Relaxed point defects in AgIn5Te8 (C2)

Each is one defect in a periodic cell, named by the atoms that it adds and removes. Nearby atoms may have rearranged, and its site needn't be the most stable one. Unless it was free, the lattice is the bulk crystal's, which may come from another functional.

One Te vacancy (Ag4In20Te31, charge +2), loosely relaxed in r2SCAN+rVV10:
55
Lattice="-8.844 0 8.8403 8.8722 0 8.887 -8.8581 12.4592 -0.0234" pbc="T T T"
Ag -4.298 6.045 0.151
In -2.981 3.862 1.97
In -6.551 9.319 2.141
Te -4.152 7.905 2.203
Te -6.601 4.56 4.218
Te -10.965 10.701 4.301
In -13.219 12.438 4.431
In -4.477 6.439 4.531
Te -2.287 4.544 4.585
Te -6.467 10.582 4.733
In -8.763 11.988 5.524
Te 4.61 1.717 6.64
Te -0.347 1.985 6.571
Te -8.724 7.914 6.613
Te 0.185 7.925 6.647
Te -4.237 1.707 6.662
In -6.717 3.131 6.698
In 2.174 3.188 6.71
In -11.304 9.18 6.737
In -2.296 9.362 6.745
Te -4.65 7.9 6.833
Te -10.943 4.451 8.328
Ag -8.843 12.449 8.485
Te -2.217 4.558 8.568
Te -15.428 10.689 8.57
Te -6.629 10.75 8.575
In -8.734 6.117 8.842
In -13.217 12.329 8.826
In -4.371 12.358 8.806
In 0.059 6.115 8.867
Ag -4.404 6.198 8.988
Te -10.956 10.729 9.037
Te -6.555 4.447 9.155
Te 2.284 4.469 9.18
Te -2.119 10.782 9.168
Te 0.234 1.556 10.856
In -2.092 3.049 10.917
Te -4.626 1.68 11.029
Te -0.17 7.945 11.039
Te -9.03 7.953 10.992
In -6.527 9.369 11.01
Te 4.117 1.651 11.066
Te -4.136 7.98 11.082
Te -6.645 4.498 13.018
Te -10.973 10.736 13.074
In 0.075 0.104 13.205
In -8.845 6.251 13.232
In -13.209 12.442 13.236
In -0.009 6.208 13.257
In -4.434 6.312 13.262
Te -2.228 4.489 13.404
Te -6.608 10.74 13.515
Te -0.242 1.743 15.423
Te -4.745 7.698 15.645
Ag -8.791 12.153 17.105

One Te vacancy (Ag4In20Te31, charge -2), relaxed in r2SCAN+rVV10:
55
Lattice="-8.844 0 8.8403 8.8722 0 8.887 -8.8581 12.4592 -0.0234" pbc="T T T"
In -6.553 9.278 2.141
Te 0.29 1.654 2.179
Te -4.161 7.885 2.176
In -2.004 3.223 2.295
Te -6.641 4.484 4.174
Te -11.003 10.688 4.173
In 0.02 0.087 4.437
In -4.465 6.298 4.428
Te -6.67 10.701 4.64
Te -2.232 4.615 4.785
In -0.245 6.778 5.546
In -2.061 9.024 6.256
Te 4.608 1.645 6.628
Te -4.255 1.656 6.618
Te -8.692 7.864 6.631
Te -4.659 7.964 6.617
Te -0.241 1.687 6.666
In -6.754 3.109 6.672
In 2.149 3.141 6.699
In -11.179 9.289 6.667
In 0.195 6.093 8.408
Te -15.542 10.749 8.613
Te -11.072 4.522 8.678
Te -2.25 4.552 8.67
Te -2.028 10.504 8.737
Te -6.67 10.753 8.657
In -4.273 12.159 8.742
Ag -4.438 6.268 8.796
In -13.254 12.312 8.817
Ag 0.011 0.022 8.86
Ag 4.395 6.166 8.902
Ag -0.038 12.437 8.863
In -8.834 6.151 8.964
Te -6.576 4.515 9.061
Te -10.991 10.713 9.051
Te 2.308 4.361 9.181
Te -0.094 7.785 10.875
Te 4.478 1.553 11.01
Te -4.591 1.736 11.003
Te 0.299 1.714 11.03
In -2.077 3.152 11.015
Te -4.157 7.922 11.019
In -6.585 9.27 11.02
Te -8.954 7.802 11.245
Te -11.039 10.83 12.856
In -0.025 6.209 13.209
In -13.301 12.439 13.187
In 0.017 0.124 13.262
Te -6.942 4.881 13.299
In -4.505 6.339 13.262
In -4.404 12.36 13.274
Te -2.289 4.522 13.534
Te -6.694 10.708 13.519
Te -0.256 1.678 15.535
Te -4.698 7.88 15.563

One Te vacancy (Ag4In20Te31, charge +1, atomic moments summing to 0.6 μB), loosely relaxed in r2SCAN+rVV10:
55
Lattice="-8.844 0 8.8403 8.8722 0 8.887 -8.8581 12.4592 -0.0234" pbc="T T T"
Ag -4.3 6.077 0.072
In -3.335 4.146 2.007
In -6.544 9.307 2.126
Te -4.149 7.896 2.195
Te -6.531 4.581 4.198
Te -10.962 10.689 4.315
Te -2.206 4.545 4.621
In -4.375 6.434 4.566
Te -6.461 10.584 4.69
In -8.77 11.906 5.65
Te -0.34 1.988 6.538
Te -4.23 1.673 6.631
Te -8.712 7.916 6.636
Te 4.615 1.678 6.66
In -6.689 3.137 6.668
In 2.184 3.161 6.67
Te 0.2 7.946 6.673
In -11.294 9.173 6.731
In -2.285 9.366 6.727
Te -4.647 7.929 6.835
Te -10.914 4.391 8.379
Ag 0 0.028 8.553
Te -2.245 4.556 8.585
Te -15.438 10.7 8.568
Te -6.677 10.718 8.572
In -13.224 12.338 8.822
In -4.4 12.303 8.832
In -8.776 6.082 8.853
In 0.035 6.105 8.857
Ag -4.395 6.231 8.99
Te -10.967 10.733 9.036
Te -6.538 4.47 9.115
Te 2.277 4.476 9.119
Te -2.105 10.771 9.143
Te 0.242 1.596 10.874
In -2.098 3.068 10.931
Te -4.631 1.69 11.024
Te -9.016 7.916 11.023
In -6.549 9.361 11.021
Te 4.156 1.566 11.057
Te -0.156 7.918 11.052
Te -4.13 8.009 11.081
Te -6.594 4.5 12.995
Te -10.985 10.742 13.054
In 0.07 0.099 13.201
In -4.395 6.314 13.248
In -13.222 12.448 13.228
In -8.809 6.23 13.281
In 0.035 6.191 13.288
In -4.371 12.388 13.285
Te -2.209 4.487 13.414
Te -6.647 10.707 13.534
Te -0.232 1.769 15.405
Te -4.757 7.73 15.606
Ag -8.801 12.174 17.082

One Te vacancy (Ag4In20Te31, charge -1, atomic moments summing to 0.6 μB), relaxed in r2SCAN+rVV10:
55
Lattice="-8.844 0 8.8403 8.8722 0 8.887 -8.8581 12.4592 -0.0234" pbc="T T T"
In -6.567 9.281 2.128
Te 0.322 1.671 2.181
Te -4.182 7.883 2.174
In -1.991 3.207 2.264
Te -6.647 4.474 4.18
Te -11.01 10.702 4.157
In 0.026 0.081 4.421
In -4.48 6.295 4.42
Te -6.667 10.689 4.635
Te -2.248 4.599 4.753
In -0.246 6.742 5.355
In -2.068 9.056 6.363
Te 4.601 1.638 6.627
Te -4.271 1.664 6.633
Te -8.672 7.864 6.642
Te -4.625 7.945 6.638
Te -0.261 1.669 6.658
In -6.771 3.108 6.69
In 2.124 3.105 6.681
In -11.163 9.302 6.657
In 0.1 6.102 8.495
Te -2.266 4.517 8.604
Te -15.554 10.741 8.597
Te -11.059 4.523 8.656
Te -6.669 10.746 8.653
Ag -4.423 6.258 8.825
Te -2.008 10.527 8.815
In -4.279 12.164 8.751
In -13.258 12.289 8.811
Ag 0.013 0.016 8.858
Ag 8.837 0.004 8.893
Ag 4.44 6.183 8.884
In -8.822 6.138 8.981
Te 2.286 4.447 9.115
Te -6.564 4.505 9.088
Te -10.983 10.709 9.054
Te -0.135 7.805 10.92
Te 4.475 1.578 10.994
Te -4.572 1.704 11.012
Te 0.306 1.717 11.022
In -2.071 3.151 11.005
Te -4.16 7.919 11.03
In -6.566 9.3 11.036
Te -8.977 7.857 11.241
Te -11 10.779 12.888
In -0.032 6.185 13.242
In -13.278 12.401 13.199
In 0.031 0.129 13.263
Te -6.937 4.861 13.281
In -4.508 6.347 13.276
In -4.393 12.395 13.269
Te -2.307 4.51 13.522
Te -6.668 10.732 13.529
Te -0.274 1.68 15.534
Te -4.691 7.902 15.564

One Te vacancy (Ag4In20Te31, charge -3, atomic moments summing to 0.6 μB), relaxed in r2SCAN+rVV10:
55
Lattice="-8.844 0 8.8403 8.8722 0 8.887 -8.8581 12.4592 -0.0234" pbc="T T T"
In -6.572 9.276 2.124
Te 0.237 1.677 2.178
Te -4.186 7.876 2.168
In -2.069 3.239 2.292
Te -6.629 4.511 4.178
Te -11.026 10.695 4.173
In 0.001 0.093 4.426
In -4.447 6.327 4.461
Te -6.693 10.707 4.62
Te -2.202 4.652 4.746
In -0.045 6.787 5.387
In -1.959 8.937 6.455
Te -4.24 1.662 6.639
Te -8.72 7.889 6.646
Te -4.688 7.998 6.628
Te 4.632 1.621 6.652
Te -0.221 1.685 6.665
In -6.738 3.123 6.668
In 2.19 3.121 6.684
In -11.216 9.289 6.663
In 0.195 6.164 8.319
Te -2.247 4.573 8.639
Te -15.557 10.759 8.601
Te -11.081 4.522 8.659
Te -6.681 10.759 8.667
Ag -4.456 6.273 8.779
In -4.315 12.219 8.821
In -13.263 12.313 8.833
Ag -0.021 0.004 8.858
Ag 4.383 6.159 8.888
Te -2.105 10.579 8.882
Ag -0.065 12.442 8.877
In -8.843 6.163 8.952
Te -6.592 4.508 9.07
Te -11.016 10.69 9.063
Te 2.283 4.365 9.154
Te -0.095 7.778 10.837
Te -4.59 1.723 11.017
Te 0.278 1.705 11.024
In -2.084 3.174 10.986
Te -4.145 7.903 11.024
In -6.568 9.264 11.019
Te 4.37 1.632 11.059
Te -8.93 7.777 11.254
Te -11.056 10.776 12.955
Te -6.756 4.665 13.172
In -4.466 6.28 13.248
In 0.002 6.267 13.205
In -13.282 12.414 13.205
In -0.032 0.101 13.25
In -4.421 12.383 13.278
Te -2.221 4.519 13.521
Te -6.704 10.714 13.509
Te -0.225 1.667 15.53
Te -4.725 7.852 15.531

One Ag vacancy (Ag3In20Te32, charge -1), relaxed in r2SCAN+rVV10:
55
Lattice="-8.844 0 8.8403 8.8722 0 8.887 -8.8581 12.4592 -0.0234" pbc="T T T"
Te 0.107 1.417 1.922
In -6.491 9.378 2.135
In -2.057 3.072 2.168
Te -4.143 7.914 2.168
Te -6.613 4.51 4.202
Te -11.022 10.76 4.181
In 0.048 0.154 4.35
In 0 6.19 4.423
In -4.42 6.332 4.414
In -4.43 12.422 4.414
Te -2.239 4.493 4.663
Te -6.676 10.736 4.681
Te -4.237 1.68 6.644
Te -0.256 1.673 6.644
Te -8.719 7.912 6.634
In -11.214 9.342 6.642
Te 4.604 1.678 6.674
In -6.792 3.047 6.673
In 2.121 3.092 6.684
Te -4.714 7.904 6.665
Te 0.147 7.913 6.65
In -2.357 9.357 6.695
Te -11.126 4.517 8.624
Te -6.652 10.756 8.642
Te -2.257 4.512 8.651
In -8.838 6.056 8.822
Te -15.723 10.981 8.775
In -13.307 12.28 8.803
Ag 0.002 0.006 8.851
In 0.016 6.085 8.853
Ag -4.428 6.242 8.858
Ag 4.429 6.244 8.872
Te -1.948 10.943 8.907
In -4.346 12.281 8.873
Te -6.573 4.489 9.062
Te 2.274 4.493 9.089
Te -11.022 10.721 9.054
Te -4.568 1.68 11.036
Te -8.965 7.902 11.016
Te -4.103 7.924 11.027
Te -0.121 7.93 11.038
In -6.477 9.352 11.039
Te 0.262 1.663 11.067
Te 4.27 1.686 11.063
In -2.096 3.106 11.051
Te -6.594 4.497 13.026
Te -11.022 10.744 13.012
In 0.016 6.208 13.27
In -4.407 6.342 13.281
In -4.417 12.424 13.275
In -0.014 0.147 13.365
Te -6.67 10.742 13.52
Te -2.213 4.499 13.562
Te -4.726 7.921 15.536
Te -0.092 1.396 15.8

One interstitial Te atom (Ag4In20Te33, charge -2), loosely relaxed in r2SCAN+rVV10:
57
Lattice="-8.844 0 8.8403 8.8722 0 8.887 -8.8581 12.4592 -0.0234" pbc="T T T"
Te 0.253 1.714 2.096
In -2.104 3.159 2.146
In -6.465 9.434 2.124
Te -4.095 7.989 2.15
Te -6.608 4.541 4.103
Te -10.987 10.753 4.085
In 0.009 0.164 4.353
In -4.408 6.366 4.368
In -13.173 12.422 4.393
Te -2.198 4.572 4.613
Te -7.02 10.549 4.644
In -4.534 11.612 5.571
In -6.735 3.048 6.541
In -11.2 9.321 6.546
Te -4.217 1.717 6.589
Te -0.275 1.696 6.627
Te -8.756 7.841 6.637
In 2.084 3.149 6.728
Te -4.821 7.739 6.694
Te -0.058 7.987 6.734
In -2.775 9.684 6.684
Te 4.54 1.794 6.763
Te -11.188 4.469 8.549
Te -2.175 4.509 8.526
Te -15.507 10.798 8.549
Te -6.591 10.81 8.615
In -8.86 5.939 8.751
Ag -4.407 6.077 8.845
In 0.036 6.131 8.812
Ag -13.274 6.302 8.82
Ag -8.842 12.439 8.766
Te -11.037 10.743 8.902
In -13.286 12.441 8.86
In 4.489 0.024 9.004
Te -6.597 4.379 8.968
Te 2.278 4.558 9.108
Te -2.163 10.788 9.189
Te 0.28 1.698 10.948
Te -4.765 2 10.866
In -2.145 3.102 10.913
Te -8.889 7.813 10.877
Te -4.096 7.836 10.958
Te -0.086 7.937 11.004
In -6.433 9.322 10.962
Te 4.264 1.791 11.194
Te -12.047 12.191 12.012
Te -10.22 10.151 13.045
Te -6.629 4.565 13.07
In 0.122 0.057 13.176
In 0.018 6.222 13.229
In -4.384 6.313 13.243
In -8.822 6.339 13.32
Te -2.203 4.488 13.446
Te -6.493 10.743 13.447
Te -0.256 1.643 15.414
Te -4.719 7.903 15.467
Ag 0.003 0.023 17.643

One interstitial Te atom (Ag4In20Te33, charge -1, atomic moments summing to 0.6 μB), loosely relaxed in r2SCAN+rVV10:
57
Lattice="-8.844 0 8.8403 8.8722 0 8.887 -8.8581 12.4592 -0.0234" pbc="T T T"
Te 0.255 1.728 2.104
In -2.113 3.152 2.15
Te -4.085 7.988 2.133
In -6.445 9.443 2.131
Te -6.612 4.569 4.124
Te -10.997 10.771 4.075
In 0.001 0.187 4.369
In -4.409 6.386 4.359
In -13.204 12.424 4.366
Te -2.22 4.573 4.631
Te -7.054 10.531 4.669
In -4.565 11.55 5.552
Te -4.227 1.731 6.549
In -6.75 3.057 6.547
In -11.205 9.337 6.543
Te -0.286 1.716 6.641
Te -8.761 7.842 6.646
Te -4.754 7.902 6.647
Te 4.543 1.724 6.747
In 2.094 3.131 6.732
Te 0.148 7.922 6.745
In -2.402 9.401 6.768
Te -2.194 4.57 8.512
Te -11.182 4.46 8.553
Te -15.52 10.801 8.557
Te -6.635 10.801 8.624
Ag 0 0.002 8.795
In -8.87 5.95 8.755
Ag -4.422 6.19 8.797
Ag -13.265 6.288 8.812
In -13.295 12.446 8.786
Te -6.57 4.442 8.949
In 0.069 6.09 8.878
Te -11.048 10.759 8.91
In -4.418 12.456 8.974
Te 2.31 4.515 9.129
Te -2.174 10.805 9.157
Te -4.767 1.994 10.809
In -2.164 3.14 10.89
Te -8.9 7.813 10.898
Te 0.23 1.692 10.975
Te -4.094 7.865 10.972
Te -0.08 7.947 11.011
In -6.445 9.317 10.977
Te 4.249 1.783 11.165
Te -12.156 12.2 12.003
Te -6.612 4.54 13.068
Te -10.312 10.158 13.062
In 0.087 0.055 13.212
In -0.009 6.224 13.238
In -4.392 6.318 13.243
In -8.819 6.287 13.292
Te -2.222 4.48 13.442
Te -6.525 10.745 13.457
Te -0.274 1.659 15.436
Te -4.709 7.905 15.472
Ag 0.013 0.032 17.654

One interstitial In atom (Ag4In21Te32, charge +3), relaxed in r2SCAN+rVV10:
57
Lattice="-8.844 0 8.8403 8.8722 0 8.887 -8.8581 12.4592 -0.0234" pbc="T T T"
Ag -4.393 6.211 0.019
Te -0.038 1.369 2.154
In -2.249 3.197 2.227
Te -4.12 7.894 2.186
In -6.515 9.265 2.181
Te -6.591 4.503 4.183
Te -11.021 10.71 4.209
In -8.833 6.183 4.441
In -4.427 6.343 4.44
In -0.133 6.255 4.474
In -4.439 12.307 4.585
In -8.819 12.434 4.628
Te -6.663 10.627 4.719
Te -2.268 4.464 4.754
In -6.758 2.966 6.562
Te -4.249 1.643 6.678
Te 4.615 1.642 6.747
Te -0.349 1.694 6.735
Te -8.689 7.915 6.661
Te -4.712 7.919 6.682
Te 0.179 7.915 6.7
In -11.198 9.308 6.703
In -2.321 9.311 6.733
In 2.096 2.918 6.95
Te -11.098 4.451 8.605
Te -2.193 4.466 8.626
Te -15.558 10.636 8.604
Te -6.705 10.727 8.636
In -13.291 12.167 8.729
Te -6.478 4.743 8.815
In 0.062 6.077 8.896
In -8.963 6.158 8.859
Ag -4.128 6.363 8.861
In -4.415 12.25 8.919
Ag -8.871 12.437 8.857
Te -10.998 10.689 9.11
Te 2.319 4.498 9.207
Te -2.159 10.668 9.158
In -6.718 3.096 11.047
Te -4.12 7.981 11.045
Te -4.369 1.504 11.086
Te 0.317 1.632 11.063
Te 4.236 1.656 11.103
In -1.927 3.216 11.079
Te -9.009 7.92 11.062
Te -0.151 7.888 11.091
In -6.52 9.364 11.05
Te -11.015 10.708 13.076
In 0.026 0.066 13.312
In -4.23 6.435 13.289
In -4.419 12.376 13.294
Te -6.581 4.649 13.394
Te -2.207 4.478 13.604
Te -6.661 10.694 13.576
Te -0.309 1.689 15.54
Te -4.694 7.88 15.576
Ag -8.846 12.303 17.482

One interstitial In atom (Ag4In21Te32, charge +1), relaxed in r2SCAN+rVV10:
57
Lattice="-8.844 0 8.8403 8.8722 0 8.887 -8.8581 12.4592 -0.0234" pbc="T T T"
Ag -4.311 6.111 0.154
Te 0.341 1.717 2.167
In -2.053 3.079 2.195
Te -4.14 7.997 2.206
In -6.534 9.462 2.397
Te -10.948 10.828 4.101
Te -6.598 4.516 4.167
In 0.06 0.213 4.45
In -8.84 6.207 4.442
In -4.417 6.325 4.406
Te -2.259 4.485 4.666
Te -6.628 10.848 4.845
Te -4.222 1.725 6.619
Te -0.056 7.82 6.595
Te -8.52 7.928 6.645
Te -4.759 7.897 6.643
In -2.45 9.397 6.604
In -10.914 9.484 6.583
Te 4.637 1.747 6.719
Te -0.276 1.758 6.702
In -6.726 3.132 6.672
In 2.128 3.123 6.702
In 2.472 8.049 8.395
Te -11.009 4.465 8.628
Te -2.26 4.485 8.697
Te -6.673 10.761 8.657
Ag 0.019 0.03 8.834
In -8.784 6.103 8.839
Ag -4.402 6.251 8.835
In -13.139 12.436 8.841
Ag 8.686 0.138 8.857
In -0.022 6.062 8.93
Te -15.541 11.043 8.869
In -4.414 12.342 8.86
Te -2.166 10.725 9.038
Te -6.535 4.506 9.085
Te 2.288 4.471 9.128
Te -10.977 10.731 9.056
Te 0.406 1.641 11.037
Te -8.977 7.953 11.003
Te -4.074 7.995 10.954
Te 4.322 1.686 11.083
Te -4.491 1.76 11.073
In -1.953 3.063 11.072
Te -0.147 7.953 11.126
In -6.48 9.363 11.052
Te -6.594 4.516 13.034
In -4.357 6.249 13.034
Te -11.01 10.806 12.988
In -8.88 6.16 13.166
In -4.363 0.059 13.314
In 0.104 0.085 13.298
In -4.395 12.419 13.292
Te -2.189 4.484 13.525
Te -6.598 10.675 13.604
Te -4.138 7.668 15.425
Te -0.243 1.731 15.482

One interstitial In atom (Ag4In21Te32, charge +2, atomic moments summing to 0.6 μB), relaxed in r2SCAN+rVV10:
57
Lattice="-8.844 0 8.8403 8.8722 0 8.887 -8.8581 12.4592 -0.0234" pbc="T T T"
Ag -4.389 6.211 0.018
Te -0.065 1.387 2.148
In -2.295 3.184 2.207
Te -4.132 7.896 2.183
In -6.538 9.259 2.158
Te -6.566 4.49 4.171
Te -10.985 10.684 4.199
In -4.418 6.338 4.441
In -8.802 6.185 4.477
In -0.124 6.299 4.511
In -4.417 12.298 4.631
In -8.813 12.431 4.603
Te -2.257 4.476 4.719
Te -6.672 10.62 4.683
In -6.742 2.967 6.562
Te -4.238 1.655 6.697
Te -0.333 1.684 6.721
Te -8.663 7.895 6.713
Te -4.7 7.921 6.679
In -11.154 9.297 6.699
In -2.312 9.327 6.728
Te 4.616 1.682 6.779
Te 0.183 7.948 6.754
In 2.098 2.95 6.932
Te -11.136 4.414 8.571
Te -2.221 4.446 8.607
Te -15.572 10.623 8.576
Te -6.72 10.705 8.61
In -13.3 12.157 8.739
Te -6.493 4.749 8.795
In -9.004 6.129 8.927
In 0.016 6.078 8.924
Ag -4.141 6.358 8.87
In -4.456 12.266 8.933
Ag -8.859 12.444 8.864
Te -10.993 10.697 9.095
Te -2.183 10.699 9.144
Te 2.303 4.521 9.192
In -6.686 3.073 11.038
Te -4.133 7.981 11.047
In -6.538 9.362 11.039
Te -4.333 1.476 11.079
Te 0.348 1.643 11.061
Te 4.198 1.643 11.134
In -1.926 3.193 11.061
Te -0.172 7.896 11.121
Te -9.041 7.969 11.089
Te -10.986 10.693 13.06
In 0.041 0.056 13.297
In -4.233 6.424 13.291
In -4.386 12.358 13.33
Te -6.588 4.672 13.375
Te -2.197 4.484 13.572
Te -6.657 10.689 13.558
Te -0.293 1.681 15.525
Te -4.665 7.887 15.574
Ag -8.846 12.312 17.49

Te in place of one Ag atom (Ag3In20Te33, charge +3), relaxed in r2SCAN+rVV10:
56
Lattice="-8.844 0 8.8403 8.8722 0 8.887 -8.8581 12.4592 -0.0234" pbc="T T T"
Te 0.018 0.009 0.116
In -2.199 3.253 2.146
Te -4.11 7.877 2.179
In -6.504 9.233 2.166
Te 0.334 1.923 2.354
Te -6.624 4.497 4.188
Te -11.018 10.743 4.167
In -0.022 6.166 4.397
In -4.437 6.326 4.442
In -4.438 12.415 4.403
In 0.027 0.069 4.512
Te -6.662 10.699 4.613
Te -2.268 4.48 4.7
Te -4.234 1.667 6.636
Te -8.667 7.916 6.616
Te 0.182 7.868 6.635
In -2.325 9.2 6.57
Te -0.284 1.706 6.699
Te 4.612 1.673 6.65
In 2.11 3.105 6.724
In -6.629 3.202 6.709
Te -4.749 7.903 6.694
In -11.136 9.354 6.679
Te -15.326 10.514 8.429
Te -11.115 4.521 8.531
Te -2.269 4.503 8.596
Te -6.737 10.759 8.596
In 0.011 6.047 8.849
In -8.86 6.113 8.816
Ag -4.427 6.213 8.849
In -13.152 12.326 8.82
In -4.504 12.349 8.815
Ag 0.009 0.083 8.921
Ag 4.442 6.225 8.877
Te -6.598 4.525 9.13
Te 2.288 4.495 9.122
Te -2.31 10.556 9.089
Te -10.938 10.72 9.095
Te -4.573 1.66 11.021
In -2.1 3.143 11.008
Te -9.034 7.907 11.028
Te -4.167 7.932 11.003
Te -0.141 7.895 11.03
In -6.555 9.334 10.978
Te 4.302 1.673 11.051
Te 0.307 1.756 11.102
Te -11.038 10.719 13.017
Te -6.579 4.512 13.058
In 0.025 0.014 13.207
In -0.004 6.196 13.286
In -4.448 6.417 13.317
In -4.405 12.416 13.261
Te -2.254 4.524 13.519
Te -6.646 10.712 13.497
Te -0.232 1.69 15.54
Te -4.709 8.012 15.627

Te in place of one Ag atom (Ag3In20Te33, charge +1), loosely relaxed in r2SCAN+rVV10:
56
Lattice="-8.844 0 8.8403 8.8722 0 8.887 -8.8581 12.4592 -0.0234" pbc="T T T"
In -6.444 9.304 2.127
In -2.138 3.184 2.179
Te -4.078 7.888 2.171
Te 0.359 1.848 2.297
Te -6.583 4.497 4.187
Te -10.997 10.711 4.174
In -0.006 6.146 4.437
In -4.418 6.337 4.412
In -4.413 12.416 4.417
In 0.061 0.034 4.464
Te -2.273 4.489 4.72
Te -6.622 10.686 4.661
Te -0.263 1.696 6.64
Te -8.662 7.888 6.628
In -2.303 9.214 6.593
Te -4.191 1.615 6.685
Te 4.626 1.633 6.702
In -6.589 3.134 6.693
In 2.138 3.083 6.702
Te -4.724 7.901 6.665
Te 0.212 7.881 6.653
In -11.156 9.304 6.683
Te -11.097 4.519 8.586
Te -2.227 4.509 8.615
Te -6.791 10.726 8.63
Te -15.554 10.781 8.672
In -8.819 6.076 8.831
Ag -13.26 6.244 8.818
Ag -4.393 6.224 8.834
In -4.515 12.261 8.847
Ag -0.023 0.076 8.855
Te 8.081 0.511 8.864
In 0.054 6.057 8.868
In -13.237 12.207 8.856
Te -6.547 4.496 9.104
Te 2.32 4.481 9.1
Te -2.355 10.481 9.118
Te -10.935 10.697 9.08
Te -4.51 1.649 11.033
Te 0.337 1.722 11.034
In -2.058 3.117 11.018
Te -9.008 7.869 11.047
Te -4.186 7.909 11.017
In -6.55 9.336 11.025
Te 4.321 1.632 11.075
Te -0.075 7.886 11.054
Te -10.991 10.734 13.034
Te -6.566 4.504 13.055
In 0.089 0.035 13.202
In 0.024 6.175 13.29
In -4.438 6.404 13.307
In -4.382 12.391 13.297
Te -2.271 4.559 13.485
Te -6.627 10.694 13.563
Te -0.247 1.937 15.248
Te -4.707 7.959 15.564

Te in place of one Ag atom (Ag3In20Te33, charge +2, atomic moments summing to 0.6 μB), relaxed in r2SCAN+rVV10:
56
Lattice="-8.844 0 8.8403 8.8722 0 8.887 -8.8581 12.4592 -0.0234" pbc="T T T"
In -2.132 3.21 2.208
Te -4.112 7.905 2.155
In -6.5 9.286 2.168
Te 0.394 1.898 2.365
Te -6.593 4.508 4.163
Te -10.999 10.712 4.164
In -0.009 6.153 4.425
In -4.433 6.354 4.408
In -4.407 12.412 4.418
In 0.045 0.041 4.497
Te -2.279 4.506 4.733
Te -6.633 10.694 4.656
Te -8.664 7.889 6.632
Te 0.208 7.876 6.644
In -2.305 9.203 6.571
Te -4.194 1.63 6.653
Te 4.631 1.632 6.697
Te -0.272 1.705 6.665
In 2.137 3.082 6.718
In -6.576 3.175 6.671
Te -4.734 7.909 6.67
In -11.141 9.325 6.678
Te -11.095 4.473 8.582
Te -2.243 4.516 8.607
Te -15.514 10.697 8.579
Te -6.799 10.74 8.626
In -8.833 6.063 8.822
Ag -13.242 6.207 8.835
Ag -4.403 6.228 8.836
In -13.229 12.293 8.848
In -4.511 12.255 8.833
Ag -0.048 0.076 8.882
Te 8.377 0.362 8.93
In 0.047 6.052 8.856
Te -6.552 4.498 9.101
Te 2.314 4.479 9.115
Te -2.334 10.475 9.097
Te -10.979 10.713 9.087
Te -4.538 1.665 11.043
Te 0.326 1.75 11.041
In -2.075 3.145 11.017
Te -9.037 7.865 11.029
Te -4.19 7.918 11.018
Te -0.119 7.886 11.043
In -6.572 9.316 11.002
Te 4.349 1.632 11.053
Te -10.998 10.727 13.016
Te -6.567 4.509 13.067
In 0.077 0.028 13.172
In 0.009 6.179 13.29
In -4.458 6.423 13.316
In -4.387 12.389 13.272
Te -2.282 4.557 13.507
Te -6.634 10.695 13.524
Te -0.205 1.862 15.306
Te -4.69 7.966 15.613

Ag in place of one Te atom (Ag5In20Te31, charge +1), relaxed in r2SCAN+rVV10:
56
Lattice="-8.844 0 8.8403 8.8722 0 8.887 -8.8581 12.4592 -0.0234" pbc="T T T"
Ag -0.092 0.472 0.839
In -1.651 2.769 1.951
Te -4.183 7.887 2.089
In -6.555 9.295 2.16
In 0.144 0.322 3.839
Te -10.965 10.837 4.07
Te -6.617 4.485 4.24
In -4.332 6.254 4.331
In -0.078 6.198 4.435
Te -2.173 4.353 4.458
In -4.46 12.335 4.471
Te -6.785 10.763 4.596
Te -0.283 1.519 6.384
Te -4.296 1.671 6.647
Te -4.589 7.817 6.634
Te -8.662 7.908 6.627
In -11.141 9.393 6.555
Te 4.555 1.656 6.67
In 2.014 2.987 6.74
In -6.796 3.057 6.701
Te 0.208 7.873 6.691
In -2.262 9.348 6.759
Te -2.256 4.384 8.572
Te -11.112 4.465 8.619
Te -6.71 10.728 8.598
Ag -8.911 12.453 8.727
In -8.911 6.109 8.832
Ag 4.375 6.181 8.819
Te -15.866 11.01 8.815
In -13.386 12.276 8.777
In -0.011 6.005 8.859
Ag -4.34 6.178 8.858
In -4.473 12.326 8.881
Te -11.102 10.725 9.012
Te 2.256 4.414 9.112
Te -6.64 4.468 9.138
Te -2.122 10.864 9.133
Te 4.466 1.752 11.043
In -2.106 3.109 11.039
Te -9.02 7.927 11.036
Te -4.149 7.913 10.985
Te -0.172 7.853 11.042
In -6.528 9.351 11.014
Te -4.639 1.6 11.075
Te 0.22 1.585 11.06
Ag -7.576 2.485 11.08
Te -6.666 4.484 13.114
Te -11.013 10.716 13.084
In -4.397 6.327 13.222
In -4.386 12.448 13.223
In -0.001 6.169 13.301
In 0.022 0.091 13.411
Te -6.612 10.734 13.524
Te -2.251 4.457 13.551
Te -4.647 7.9 15.499
Te -0.251 1.564 15.779
